Relaxed point defects in La15Ni8O32 (Cm)

Each is one defect in a periodic cell, named by the atoms that it adds and removes. Nearby atoms may have rearranged, and its site needn't be the most stable one. Unless it was free, the lattice is the bulk crystal's, which may come from another functional.

One interstitial O atom (La15Ni8O33, net moment 9 μB), relaxed in r2SCAN with the lattice free:
56
Lattice="-1.7478 0.0119 6.6674 -11.9988 -5.4417 6.7215 -23.9909 -21.8024 13.425" pbc="T T T"
O -7.519 -5.313 5.145
O -9.779 -6.826 6.076
O -5.278 -2.849 6.881
Ni -8.798 -5.437 6.984
O -12.239 -7.892 7.078
O -7.835 -4.01 7.844
O -13.275 -11.6 7.88
La -9.943 -8.237 8.312
O -10.147 -5.612 8.678
Ni -6.722 -2.702 8.673
O -13.576 -10.509 8.788
La -13.703 -8.04 8.931
O -15.783 -12.253 9.423
O -15.963 -9.513 9.579
La -7.778 -5.452 9.964
O -11.338 -8.217 10.171
O -18.313 -13.48 10.354
Ni -14.868 -10.873 10.456
La -11.568 -5.414 10.595
O -13.781 -9.416 11.102
O -13.664 -6.793 11.152
La -15.81 -8.161 11.742
O -16.401 -11.024 11.871
O -19.302 -16.193 12.025
Ni -12.706 -8.169 12.051
La -19.672 -13.614 12.3
O -21.678 -17.752 12.732
O -21.732 -14.909 12.8
La -13.722 -5.431 13.365
O -17.284 -13.782 13.548
O -24.246 -19.381 13.724
Ni -20.841 -16.326 13.732
La -17.407 -10.873 13.983
O -19.588 -12.202 14.394
O -19.753 -14.941 14.562
La -21.963 -18.884 14.996
O -25.482 -21.789 15.308
Ni -18.703 -13.58 15.394
La -25.7 -19.195 15.624
O -21.947 -16.409 15.639
O -27.851 -23.182 16.175
O -27.93 -20.377 16.311
La -29.992 -21.8 16.808
O -23.284 -19.213 16.884
O -30.26 -24.385 17.14
Ni -26.826 -21.793 17.087
La -23.711 -16.272 17.416
O -25.663 -17.744 17.698
O -25.693 -20.418 17.868
La -27.739 -18.943 18.489
Ni -24.682 -19.042 18.724
O -28.104 -21.929 18.815
La -31.693 -24.575 19.011
O -33.844 -25.873 19.569
La -29.609 -21.737 20.654
O -31.661 -23.136 21.175

One interstitial He atom (HeLa30Ni16O64, net moment 18 μB), relaxed in r2SCAN with the lattice free:
111
Lattice="0.0019 10.7966 -0.0004 8.5346 -26.9903 6.6098 12.0382 -26.9893 -6.7285" pbc="T T T"
He 12.058 -21.598 -6.697
O 11.779 -24.5 -6.397
O 11.783 -18.658 -6.394
O 10.549 -16.148 -4.853
O 13.876 -27.083 -4.772
O 10.363 -21.552 -4.73
O 14.102 -32.447 -4.547
La 10.326 -18.968 -4.541
La 10.327 -13.482 -4.542
O 8.173 -17.6 -3.972
O 8.129 -12.16 -3.959
O 8.124 -14.807 -3.907
O 8.078 -9.456 -3.899
La 6.032 -5.417 -3.356
O 12.694 -29.769 -3.306
O 12.708 -24.343 -3.306
O 16.003 -35.04 -3.116
O 15.986 -29.651 -3.135
Ni 9.179 -21.603 -3.067
Ni 9.227 -16.205 -3.118
O 5.722 -8.049 -3.054
O 5.704 -2.662 -3.073
La 12.416 -26.987 -2.884
La 12.309 -21.588 -2.776
O 10.303 -23.005 -2.404
O 10.267 -20.193 -2.362
O 10.351 -17.578 -2.328
O 10.319 -14.827 -2.294
La 8.233 -18.945 -1.713
La 8.241 -13.42 -1.71
O 17.925 -37.87 -1.58
O 14.779 -26.938 -1.636
O 4.487 0.05 -1.587
O 15.012 -32.327 -1.485
O 7.642 -10.877 -1.534
O 18.208 -43.268 -1.401
Ni 11.312 -24.267 -1.399
Ni 11.315 -18.931 -1.404
O 4.728 -5.338 -1.426
O 7.92 -16.276 -1.344
La 14.589 -35.132 -1.217
La 14.591 -29.705 -1.218
La 4.303 -8.146 -1.157
La 4.306 -2.709 -1.158
O 12.564 -30.996 -0.712
O 12.471 -28.364 -0.717
O 12.437 -25.637 -0.668
O 12.596 -23 -0.748
O 2.29 -4.005 -0.659
O 2.183 -1.372 -0.65
O 2.319 3.99 -0.694
O 2.149 1.35 -0.601
La 10.279 -16.199 -0.083
O 17.045 -40.521 0.086
O 17.037 -35.197 0.084
O 6.762 -13.527 0.149
O 6.753 -8.208 0.147
Ni 13.452 -32.398 0.235
Ni 13.464 -27.004 0.194
O 10.033 -24.505 0.275
O 10.036 -18.653 0.277
Ni 3.178 -5.407 0.282
Ni 3.177 -0.014 0.257
La 16.719 -43.177 0.454
La 16.791 -37.789 0.465
La 6.435 -16.187 0.516
La 6.518 -10.799 0.527
O 14.604 -28.356 0.934
O 14.533 -36.429 1.001
O 14.626 -33.753 0.963
O 14.582 -31.037 1.017
O 4.341 -6.762 1.021
O 4.32 -1.362 0.99
O 4.247 -9.442 1.057
O 4.297 -4.049 1.075
La 12.351 -29.791 1.516
La 12.355 -24.168 1.513
La 2.065 -2.806 1.576
La 2.071 2.827 1.573
O 8.794 -16.148 1.811
Ni 15.584 -40.488 1.878
Ni 15.59 -35.101 1.872
O 12.122 -27.081 1.89
O 8.621 -21.55 1.9
Ni 5.299 -13.496 1.938
Ni 5.305 -8.113 1.931
O 12.351 -32.446 2.121
La 8.575 -18.969 2.124
La 8.575 -13.482 2.124
O 6.422 -17.601 2.699
O 6.379 -12.157 2.714
O 6.372 -14.808 2.764
O 6.327 -9.46 2.775
La 14.512 -37.809 3.197
La 4.228 -10.819 3.259
La 4.279 -5.418 3.311
O 10.948 -29.762 3.367
O 10.961 -24.348 3.367
Ni 7.434 -21.603 3.595
Ni 7.476 -16.206 3.551
La 10.664 -26.988 3.787
La 10.565 -21.588 3.884
O 8.559 -23.004 4.248
O 8.523 -20.194 4.289
O 8.599 -17.577 4.342
O 8.568 -14.828 4.374
La 6.485 -18.945 4.956
La 6.492 -13.419 4.96
Ni 9.564 -24.266 5.266
Ni 9.568 -18.932 5.26
La 8.527 -16.199 6.585

One interstitial F atom (FLa30Ni16O64, net moment 17 μB), relaxed in r2SCAN with the lattice free:
111
Lattice="-0.001 -10.8258 0.0039 -8.5613 -27.0628 -6.612 12.0462 27.0678 -6.7177" pbc="T T T"
O 3.242 -8.372 -13.001
O 3.337 -2.452 -12.978
O 2.036 -10.888 -11.464
O 5.311 -0.087 -11.441
O 1.812 -5.417 -11.312
La 1.804 -13.563 -11.169
La 1.798 -8.061 -11.162
O 5.57 5.439 -11.159
O -0.26 -9.429 -10.698
O -0.455 -17.578 -10.544
O -0.428 -14.856 -10.54
O -0.407 -12.23 -10.534
La 7.772 5.437 -10.013
La -2.496 -21.665 -9.945
O 4.185 -2.697 -9.899
O 4.166 2.729 -9.94
O -2.853 -24.377 -9.709
Ni 0.706 -10.825 -9.746
Ni 0.656 -5.411 -9.669
O 7.471 8.099 -9.713
O 7.528 2.744 -9.646
La 3.889 -0.036 -9.518
O -2.485 -19.264 -9.433
La 3.8 -5.398 -9.394
O 1.791 -6.838 -9.006
O 1.784 -3.986 -9.01
O 1.823 -9.442 -8.935
O 1.817 -1.381 -8.947
La -0.272 -13.584 -8.311
La -0.302 -8.074 -8.319
O -0.792 -16.229 -8.156
O 6.272 10.748 -8.2
O 9.409 10.858 -8.212
Ni 2.823 -8.098 -8.073
O 6.439 5.418 -8.075
O -3.821 -21.706 -7.999
O -0.595 -10.825 -7.967
Ni 2.798 -2.723 -8.039
O 9.684 16.265 -8.018
O -3.783 -15.97 -7.914
La -4.156 -18.975 -7.75
La 6.071 2.694 -7.815
La 6.067 8.164 -7.783
La -4.208 -24.345 -7.746
O -6.267 -28.421 -7.411
O 4.041 -4.009 -7.353
O 3.981 1.387 -7.424
O 4.042 4.002 -7.374
O -6.217 -31.055 -7.301
O -6.371 -25.699 -7.303
O -6.287 -23.065 -7.251
O 3.894 -1.371 -7.271
La 1.75 -10.794 -6.693
O 8.468 8.253 -6.564
O -1.832 -13.563 -6.507
O 8.578 13.517 -6.485
Ni -5.325 -27.049 -6.394
O -1.768 -18.861 -6.424
O 1.502 -8.328 -6.357
O 1.464 -2.485 -6.384
Ni 4.902 0.026 -6.383
Ni 4.964 5.402 -6.406
Ni -5.367 -21.648 -6.331
La 8.21 16.226 -6.154
La -2.062 -16.218 -6.127
La -2.088 -10.852 -6.085
La 8.257 10.81 -6.143
O 6.126 12.17 -5.662
O -4.193 -20.3 -5.562
O -4.258 -17.611 -5.581
O 6.119 4.021 -5.649
O 6.092 6.771 -5.594
O -4.231 -23.003 -5.514
O 5.934 9.439 -5.495
O -4.394 -25.65 -5.433
La -6.469 -29.863 -5.057
La -6.491 -24.228 -5.067
La 3.735 -2.948 -5.115
La 3.782 2.835 -5.104
O 3.457 0.404 -4.886
O 0.261 -10.816 -4.792
Ni -3.225 -18.94 -4.681
Ni 7.067 8.109 -4.685
Ni 7.083 13.523 -4.741
Ni -3.262 -13.532 -4.645
O 0.085 -5.439 -4.597
La 0.027 -13.628 -4.478
La 0.025 -8.044 -4.496
O 3.856 5.41 -4.519
O -2.204 -17.591 -3.859
O -2.195 -14.895 -3.922
O -2.139 -12.227 -3.894
O -2.134 -9.429 -3.889
La -4.312 -16.264 -3.352
O 2.144 -3.085 -3.435
La 6.008 10.889 -3.366
F 4.069 -1.426 -3.18
O 2.366 2.766 -3.242
Ni -1.053 -10.828 -3.067
Ni -1.138 -5.417 -2.983
La 2.119 0.073 -2.896
La 1.984 -5.424 -2.725
O 0.051 -9.436 -2.267
O -0.038 -6.842 -2.283
O 0.074 -1.376 -2.273
O -0.097 -4.013 -2.222
La -2.064 -13.582 -1.668
La -2.063 -8.081 -1.666
Ni 1.043 -8.095 -1.367
Ni 1.068 -2.743 -1.391
La 0.039 -0.017 -0.041

One interstitial S atom (La30Ni16O64S, net moment 22 μB), relaxed in r2SCAN with the lattice free:
111
Lattice="0.0084 -11.0357 0.0207 -8.6249 -27.57 -6.6645 11.9852 27.592 -6.647" pbc="T T T"
O 3.15 -2.468 -12.867
O 3.274 -8.604 -12.832
La 5.468 -2.794 -11.652
O 1.862 -11.082 -11.471
O 5.181 0.224 -11.41
O 1.753 -5.777 -11.317
La 1.737 -8.171 -11.114
O 5.463 5.827 -11.069
La 1.681 -13.658 -11.047
O -0.463 -15.139 -10.583
O -0.505 -12.379 -10.467
O -0.559 -9.573 -10.464
O -0.784 -17.94 -10.147
La -2.505 -22.051 -9.987
O 4.063 -2.505 -9.864
O 4.173 2.995 -9.765
Ni 0.617 -10.96 -9.686
O -2.91 -24.917 -9.642
Ni 0.53 -5.505 -9.644
O 7.504 2.597 -9.581
La 3.741 -5.531 -9.527
La 3.818 0.04 -9.442
O 7.514 8.17 -9.445
O 1.816 -9.583 -8.959
O 1.754 -4.068 -9.025
O 1.679 -12.362 -8.836
O 1.642 -6.828 -8.705
La -0.412 -13.781 -8.315
O 6.106 0.044 -8.304
La -0.26 -8.323 -8.245
O 9.327 11.308 -8.155
O -3.769 -22.199 -8.064
O -3.851 -16.791 -8.11
Ni 2.794 -2.711 -8.058
O 6.399 5.161 -8.084
Ni 2.801 -8.208 -7.985
O -0.636 -10.871 -7.893
O 9.628 16.757 -7.94
O -0.581 -16.223 -7.766
La 6.006 2.77 -7.785
La -4.252 -24.681 -7.714
La -4.284 -19.22 -7.596
La 5.831 8.427 -7.649
O 3.992 -4.203 -7.522
O -6.265 -26.179 -7.417
O -6.283 -31.613 -7.264
O -6.384 -28.952 -7.293
O 3.831 -1.243 -7.286
O 3.879 1.435 -7.227
O -6.352 -23.477 -7.148
O 3.735 4.226 -6.982
La -8.594 -27.553 -6.673
La 1.724 -5.287 -6.69
La 1.779 -0.021 -6.655
O -1.958 -19.121 -6.605
Ni 5.099 5.561 -6.576
O -1.93 -13.531 -6.501
O 1.236 -2.838 -6.465
Ni 5.004 0.053 -6.453
Ni -5.394 -27.558 -6.37
O 8.504 13.969 -6.433
O 1.391 -8.513 -6.288
O 8.747 8.533 -6.254
Ni -5.491 -22.007 -6.207
La -2.163 -16.578 -6.108
La -2.179 -11.03 -6.098
La 8.219 16.508 -6.074
La 8.377 11.091 -6.024
O 6.333 6.91 -5.858
O 6.091 1.458 -5.678
O 6.274 9.854 -5.69
O -4.258 -26.185 -5.609
O -4.229 -20.65 -5.567
O -4.366 -23.402 -5.402
O -4.447 -17.926 -5.421
O 5.883 4.231 -5.366
La -6.455 -24.835 -5.063
La 3.867 2.714 -5.015
O 0.417 -5.676 -4.78
Ni 7.21 8.352 -4.845
Ni -3.242 -13.763 -4.688
O 0.37 -11.222 -4.744
Ni 7.065 13.843 -4.711
Ni -3.273 -19.282 -4.593
La -0.037 -13.713 -4.468
O 3.643 0.351 -4.53
La 0.051 -8.159 -4.375
O 3.599 6.319 -4.354
S 3.831 -3.174 -4.312
O -2.029 -15.149 -4.064
O -2.047 -9.597 -3.962
O -2.155 -17.882 -3.887
O -2.178 -12.403 -3.804
La 5.957 11.141 -3.471
O 2.665 -2.665 -3.422
O 5.064 8.019 -3.381
La -4.249 -21.986 -3.288
La -4.284 -16.468 -3.347
O 2.39 3.082 -3.235
Ni -1.02 -11.013 -3.048
Ni -1.141 -5.465 -2.963
La 2.128 0.015 -2.765
La 1.856 -5.586 -2.423
O 0.04 -4.013 -2.368
O 0.115 -9.628 -2.265
O -0.116 -6.948 -2.164
O 0.052 -1.387 -2.212
La -2.092 -13.83 -1.699
La -2.09 -8.279 -1.681
Ni 1.057 -8.256 -1.255
Ni 0.944 -2.783 -1.161

One interstitial Li atom (La30LiNi16O64, net moment 19 μB), relaxed in r2SCAN with the lattice free:
111
Lattice="-0.0003 10.8138 0.0039 8.6025 -27.0322 6.6407 12.0335 -27.0373 -6.6541" pbc="T T T"
O 11.713 -24.576 -6.383
O 11.708 -18.748 -6.39
O 10.658 -16.304 -4.749
O 13.952 -26.961 -4.621
O 10.6 -21.707 -4.514
La 10.386 -18.996 -4.458
La 10.384 -13.403 -4.469
O 14.167 -32.401 -4.427
O 8.24 -14.844 -3.979
O 8.246 -9.492 -3.991
O 8.202 -17.614 -3.921
O 8.188 -12.154 -3.908
O 12.633 -29.792 -3.287
O 12.612 -24.184 -3.28
La 6.048 -5.405 -3.342
O 15.969 -35.219 -3.091
O 15.988 -29.774 -3.075
Ni 9.29 -16.226 -3.096
Ni 9.221 -21.634 -3.004
O 5.84 -8.167 -2.969
O 5.839 -2.762 -2.962
La 12.413 -27.053 -2.839
La 12.35 -21.635 -2.72
O 10.358 -14.824 -2.264
O 10.333 -17.615 -2.214
O 10.212 -20.285 -2.091
O 10.15 -22.942 -1.96
La 8.197 -18.933 -1.73
La 8.196 -13.564 -1.734
O 4.474 -0.059 -1.617
O 18.073 -37.771 -1.471
O 7.674 -10.72 -1.494
O 14.996 -37.916 -1.447
O 15.123 -32.511 -1.375
O 7.907 -16.172 -1.351
O 4.681 -5.479 -1.448
O 18.339 -43.181 -1.263
Ni 11.371 -24.299 -1.34
Ni 11.37 -18.962 -1.323
La 14.68 -35.129 -1.116
La 14.679 -29.723 -1.115
La 4.314 -8.12 -1.137
La 4.312 -2.665 -1.138
O 12.665 -31.054 -0.666
O 12.559 -28.392 -0.69
O 12.594 -25.686 -0.743
O 12.639 -23.025 -0.628
O 2.323 -4.022 -0.625
O 2.173 1.353 -0.58
O 2.292 4.005 -0.579
O 2.144 -1.365 -0.529
Li 9.709 -21.676 -0.352
La 10.355 -27.045 -0.026
O 17.055 -40.433 0.114
O 17.049 -35.144 0.111
Ni 13.548 -27.037 0.229
O 6.818 -13.479 0.195
O 6.834 -8.05 0.212
Ni 13.546 -32.444 0.294
Ni 3.233 -5.412 0.297
Ni 3.201 0.001 0.289
O 10.208 -24.613 0.411
O 10.196 -18.723 0.41
La 16.81 -43.278 0.538
La 16.812 -37.861 0.483
La 6.477 -16.235 0.554
La 6.538 -10.829 0.551
O 4.356 -9.465 0.988
O 4.377 -4.059 1.027
O 4.308 -1.354 1.047
O 14.62 -36.501 1.058
O 14.635 -33.799 1.116
O 14.687 -31.096 1.054
O 14.566 -28.396 1.121
O 4.343 -6.759 1.08
O 8.741 -21.75 1.488
La 12.438 -29.854 1.586
La 12.434 -24.271 1.581
La 2.128 -2.857 1.591
La 2.121 2.811 1.599
O 8.79 -16.295 1.773
Ni 15.709 -40.544 1.917
Ni 15.71 -35.163 1.921
O 12.135 -26.962 1.897
Ni 5.355 -13.51 1.953
Ni 5.352 -8.127 1.964
La 8.614 -18.924 2.124
La 8.621 -13.444 2.112
O 12.41 -32.379 2.179
O 6.471 -9.486 2.737
O 6.41 -17.619 2.838
O 6.455 -14.831 2.767
O 6.414 -12.149 2.809
La 14.634 -37.836 3.263
La 4.291 -10.804 3.269
La 4.343 -5.397 3.319
O 11.141 -29.689 3.514
O 11.142 -24.273 3.515
Ni 7.495 -21.628 3.648
Ni 7.558 -16.22 3.567
La 10.765 -27.046 3.851
La 10.732 -21.646 3.989
O 8.656 -23.006 4.226
O 8.694 -20.258 4.175
O 8.712 -25.655 4.312
O 8.681 -17.6 4.355
La 6.605 -19.004 4.991
La 6.602 -13.492 4.98
Ni 9.661 -24.291 5.274
Ni 9.662 -18.975 5.274
La 8.611 -16.23 6.602

One interstitial Fe atom (FeLa30Ni16O64, net moment 16 μB), relaxed in r2SCAN with the lattice free:
111
Lattice="0.0136 10.9054 -0.0009 8.6079 -27.2532 6.6934 11.9867 -27.2484 -6.5949" pbc="T T T"
O 11.877 -24.911 -6.169
O 11.963 -18.781 -6.062
O 10.69 -22.113 -5.483
O 10.431 -16.405 -4.858
O 13.8 -27.117 -4.705
La 10.293 -18.962 -4.464
La 10.292 -13.633 -4.5
O 14.081 -32.466 -4.327
O 8.273 -9.572 -3.993
O 8.162 -12.244 -3.851
O 8.076 -17.748 -3.753
O 8.135 -14.953 -3.849
O 5.668 -8.336 -3.066
O 5.649 -2.774 -3.058
O 12.878 -29.788 -2.991
O 12.861 -24.483 -3.037
Ni 9.231 -16.336 -3.035
O 16.104 -35.5 -2.906
O 16.137 -30.092 -2.892
Ni 9.163 -21.79 -2.858
La 12.473 -27.258 -2.71
La 12.433 -21.827 -2.532
O 10.46 -20.403 -2.499
O 10.377 -23.204 -2.409
O 10.395 -25.869 -2.287
O 10.377 -17.706 -2.26
O 14.728 -27.363 -1.57
La 8.301 -19.155 -1.646
La 8.312 -13.612 -1.639
O 17.805 -37.964 -1.496
O 14.971 -32.852 -1.369
Ni 11.382 -19.099 -1.351
O 4.716 -10.994 -1.411
O 7.746 -10.741 -1.444
O 4.634 -5.674 -1.431
O 18.167 -43.506 -1.296
Ni 11.367 -24.492 -1.336
O 7.971 -16.213 -1.227
La 14.592 -35.425 -1.064
La 14.591 -29.909 -1.074
La 4.399 -8.162 -1.11
La 4.376 -2.637 -1.079
O 2.212 -1.28 -0.779
O 2.387 1.484 -0.735
O 12.623 -31.294 -0.568
O 2.414 -3.934 -0.614
O 12.465 -25.874 -0.495
O 12.57 -23.221 -0.482
O 12.389 -28.618 -0.384
O 1.728 4.368 -0.342
La 10.307 -16.353 -0.015
O 6.72 -13.422 0.103
O 6.69 -8.101 0.082
O 9.912 -18.903 0.223
Ni 3.239 0.016 0.22
O 17.094 -40.841 0.252
O 17.147 -35.267 0.273
O 9.942 -24.78 0.34
Ni 3.16 -5.416 0.331
Ni 13.525 -32.707 0.373
Ni 13.513 -27.239 0.351
La 6.463 -10.892 0.51
La 16.73 -43.629 0.611
La 16.84 -38.202 0.597
La 6.461 -16.404 0.569
O 14.718 -36.809 1.007
O 4.473 -4.158 1.026
O 14.688 -31.335 1.081
O 14.635 -28.598 1.114
O 4.371 -9.607 1.095
O 4.155 -6.902 1.089
O 4.195 -1.409 1.136
O 14.6 -34.079 1.202
La 12.466 -30.128 1.639
La 2.111 2.698 1.605
La 12.446 -24.445 1.663
La 2.147 -2.804 1.655
O 8.965 -16.558 1.93
Ni 5.422 -13.624 1.894
Ni 5.366 -8.181 1.942
Ni 15.657 -40.866 2.024
Ni 15.69 -35.454 2.015
O 12.261 -27.075 2.139
La 8.661 -24.331 2.241
La 8.679 -19.107 2.17
O 12.453 -32.592 2.27
O 8.975 -21.858 2.357
O 6.621 -14.933 2.641
O 6.393 -17.681 2.716
O 6.456 -12.199 2.692
O 6.634 -9.469 2.67
La 14.625 -38.125 3.319
La 4.311 -10.892 3.271
La 4.299 -5.458 3.296
La 14.647 -32.68 3.373
O 10.852 -30.086 3.358
O 10.909 -24.227 3.508
Ni 7.586 -16.382 3.556
Ni 7.471 -21.783 3.745
La 10.684 -27.277 3.856
La 10.763 -21.729 3.941
O 8.714 -25.913 4.374
O 8.518 -17.876 4.458
O 8.251 -23.239 4.812
La 6.43 -19.11 4.918
La 6.396 -13.786 4.892
O 8.491 -20.66 5.079
Ni 9.656 -24.504 5.34
Ni 9.634 -19.117 5.444
Fe 8.508 -22.106 6.383
La 8.628 -27.278 6.653

One interstitial C atom (CLa30Ni16O64, net moment 22 μB), relaxed in r2SCAN with the lattice free:
111
Lattice="-0.0043 11.0179 0.0216 8.6599 -27.5349 6.6673 12.0206 -27.5622 -6.6525" pbc="T T T"
O 11.657 -25.18 -6.412
O 11.596 -19.092 -6.379
O 10.386 -22.319 -4.777
O 10.647 -16.704 -4.665
O 13.95 -27.332 -4.619
La 10.313 -19.222 -4.445
La 10.335 -13.723 -4.449
O 14.179 -32.89 -4.298
O 8.27 -15.153 -3.964
O 8.2 -9.657 -3.977
O 8.148 -17.941 -3.831
O 8.038 -12.415 -3.761
O 12.649 -29.961 -3.28
O 12.636 -24.785 -3.273
La 6.164 -5.469 -3.236
O 15.969 -36.032 -3.054
Ni 9.243 -22.066 -3.056
O 16.089 -30.434 -2.951
Ni 9.253 -16.561 -2.978
O 5.845 -8.459 -2.866
O 5.739 -2.93 -2.948
La 12.464 -27.52 -2.808
La 12.271 -22.156 -2.718
O 10.406 -20.606 -2.441
O 10.257 -23.514 -2.244
O 10.339 -15.171 -2.167
O 10.174 -17.982 -1.911
La 8.188 -19.48 -1.739
La 8.245 -13.741 -1.666
La 18.602 -46.905 -1.554
O 14.771 -27.744 -1.559
O 4.542 -5.668 -1.595
Ni 11.574 -19.326 -1.539
O 4.524 -0.221 -1.491
O 17.926 -38.331 -1.433
Ni 11.422 -24.792 -1.382
O 7.614 -10.842 -1.432
O 7.79 -16.29 -1.338
O 18.4 -43.891 -1.185
O 15.31 -33.338 -1.225
La 14.713 -35.856 -1.061
La 4.265 -8.182 -1.136
La 4.281 -2.737 -1.095
O 12.923 -31.663 -0.981
La 14.743 -30.185 -1.045
O 12.723 -23.51 -0.68
O 12.554 -26.2 -0.63
O 2.231 1.352 -0.621
O 2.26 -4.064 -0.493
O 2.117 -1.397 -0.418
O 2.179 4.053 -0.391
O 12.353 -29.021 -0.327
La 10.381 -27.451 -0.029
La 0.015 -0.022 0
Ni 13.753 -33.084 0.073
O 17.086 -41.211 0.18
O 17.056 -35.623 0.218
O 6.856 -13.562 0.248
Ni 13.552 -27.572 0.294
O 6.97 -8.056 0.285
Ni 3.232 0 0.309
O 10.159 -25.1 0.476
La 6.435 -11.064 0.541
Ni 3.133 -5.504 0.497
La 16.864 -44.112 0.611
La 6.482 -16.582 0.59
La 16.937 -38.618 0.68
O 10.27 -20.222 0.748
O 14.716 -37.194 1.009
O 4.431 -9.645 0.951
O 4.442 -4.128 1.034
O 4.366 -6.878 1.144
O 14.599 -31.71 1.178
O 14.652 -28.905 1.178
O 4.264 -1.371 1.197
C 10.348 -21.387 1.328
O 14.416 -34.392 1.391
La 12.426 -24.808 1.596
O 9.28 -22.054 1.57
La 12.626 -30.313 1.716
La 2.194 -2.853 1.675
La 2.174 2.726 1.655
O 11.497 -21.779 1.79
O 8.826 -16.771 1.772
Ni 15.748 -41.345 1.963
Ni 15.679 -35.792 1.993
O 12.223 -27.372 2.048
Ni 5.423 -13.758 1.979
Ni 5.364 -8.288 2.032
La 8.629 -13.749 2.244
La 8.501 -19.184 2.306
O 6.546 -15.14 2.749
O 6.578 -9.673 2.675
O 6.517 -12.359 2.795
O 6.387 -17.955 2.991
La 14.68 -38.51 3.324
La 4.316 -10.982 3.303
La 4.37 -5.46 3.376
O 11.27 -30.102 3.58
O 11.226 -24.565 3.586
Ni 7.588 -16.529 3.642
Ni 7.405 -22.012 3.885
La 10.845 -27.619 3.961
O 8.815 -26.162 4.254
O 8.625 -23.464 4.345
O 8.695 -20.591 4.282
La 10.612 -22.097 4.352
O 8.699 -17.905 4.45
La 6.619 -13.834 5.039
Ni 9.683 -24.795 5.352
Ni 9.647 -19.302 5.425

One interstitial N atom (La30NNi16O64, net moment 21 μB), relaxed in r2SCAN with the lattice free:
111
Lattice="0.0011 -10.8386 -0.0002 -8.6413 -27.0958 -6.668 12.078 27.0951 -6.648" pbc="T T T"
O 3.273 -8.361 -12.95
O 3.274 -2.494 -12.946
O 1.882 -10.852 -11.55
O 1.609 -5.435 -11.514
O 5.198 0.011 -11.437
La 1.716 -13.585 -11.198
La 1.716 -8.093 -11.199
O 5.505 5.428 -11.134
O -0.476 -12.239 -10.5
O -0.469 -9.444 -10.506
O -0.631 -17.58 -10.285
O -0.623 -14.943 -10.294
La 7.701 10.837 -10.01
Ni 0.662 -10.842 -9.751
O 4.265 -2.688 -9.811
O 4.261 2.699 -9.813
Ni 0.65 -5.424 -9.703
O 7.62 2.709 -9.553
O 7.622 8.102 -9.552
La 3.872 -0.007 -9.473
La 3.821 -5.426 -9.31
O 1.801 -6.836 -9.132
O 1.808 -4.014 -9.138
O 1.819 -9.476 -8.979
O 1.813 -1.372 -8.975
La -0.253 -13.524 -8.291
La -0.251 -8.162 -8.29
O 6.163 -0.014 -8.283
O 9.347 10.844 -8.18
O -3.821 -16.269 -8.084
Ni 2.805 -8.101 -8.061
Ni 2.802 -2.748 -8.059
O 6.396 5.405 -8.108
O -3.823 -21.693 -8.041
O 9.617 16.264 -8.001
O -0.583 -10.836 -7.896
La -4.265 -24.4 -7.777
La -4.265 -18.955 -7.776
La 6.037 2.69 -7.789
La 6.036 8.144 -7.79
O -0.326 -16.246 -7.621
O -6.29 -31.13 -7.359
O -6.383 -28.462 -7.388
O -6.38 -25.738 -7.394
O -6.296 -23.07 -7.352
O 4.042 -4.024 -7.286
O 4.037 4.014 -7.28
O 3.889 -1.373 -7.216
O 3.895 1.362 -7.226
N 0.735 -5.441 -6.659
La 1.767 -0.006 -6.697
O -1.93 -18.92 -6.595
O -1.935 -13.578 -6.595
Ni -5.491 -27.1 -6.367
Ni -5.433 -21.68 -6.354
O 1.406 -8.411 -6.386
O 1.4 -2.448 -6.392
Ni 4.961 -0.005 -6.421
Ni 4.999 5.414 -6.406
O 8.643 8.204 -6.394
O 8.644 13.48 -6.394
La -2.301 -16.264 -6.082
La -2.194 -10.847 -6.137
La 8.294 10.833 -6.082
La 8.221 16.251 -6.077
O 6.102 1.34 -5.663
O 6.093 9.488 -5.655
O -4.331 -23.04 -5.553
O -4.319 -20.323 -5.566
O 6.128 4.059 -5.629
O 6.134 6.771 -5.636
O -4.419 -25.733 -5.519
O -4.428 -17.63 -5.51
O 0.179 -5.421 -5.412
La -6.577 -29.941 -5.127
La -6.578 -24.269 -5.128
La 3.818 -2.869 -5.068
La 3.815 2.854 -5.068
Ni -3.292 -18.963 -4.677
Ni -3.293 -13.561 -4.677
O 0.332 -10.849 -4.74
O 3.652 0.007 -4.621
Ni 7.066 8.149 -4.644
Ni 7.064 13.52 -4.644
La 0.007 -13.505 -4.5
La 0.006 -8.179 -4.499
O 3.827 5.42 -4.422
O -2.144 -17.584 -3.974
O -2.139 -14.938 -3.98
O -2.132 -12.225 -3.964
O -2.126 -9.46 -3.972
La 5.908 10.837 -3.493
La 6.042 5.416 -3.358
La -4.307 -21.679 -3.336
O 2.298 -2.722 -3.317
O 2.296 2.732 -3.315
Ni -1.1 -10.843 -3.067
O 5.563 2.729 -3.142
O 5.562 8.083 -3.141
Ni -1.239 -5.423 -2.874
La 2.073 -0.008 -2.833
La 2.068 -5.426 -2.649
O -0.003 -6.797 -2.436
O 0.002 -4.052 -2.439
O -0.023 -12.221 -2.223
O -0.017 -9.465 -2.23
La -2.098 -13.583 -1.709
La -2.098 -8.108 -1.708
Ni 1.048 -8.087 -1.398
Ni 1.046 -2.761 -1.395
La 0.011 -0.005 -0.036
